Relaxed crystal structures

ScNi3 (Pm-3m), relaxed in r2SCAN:
{"group": "Pm-3m", "cell": {"a": 3.673}, "sites": [["Sc", "1a", 0, 0, 0], ["Ni", "3c", 0, 0.5, 0.5]]}

Ni3In (Pm-3m), relaxed in r2SCAN:
{"group": "Pm-3m", "cell": {"a": 3.699}, "sites": [["In", "1a", 0, 0, 0], ["Ni", "3c", 0, 0.5, 0.5]]}
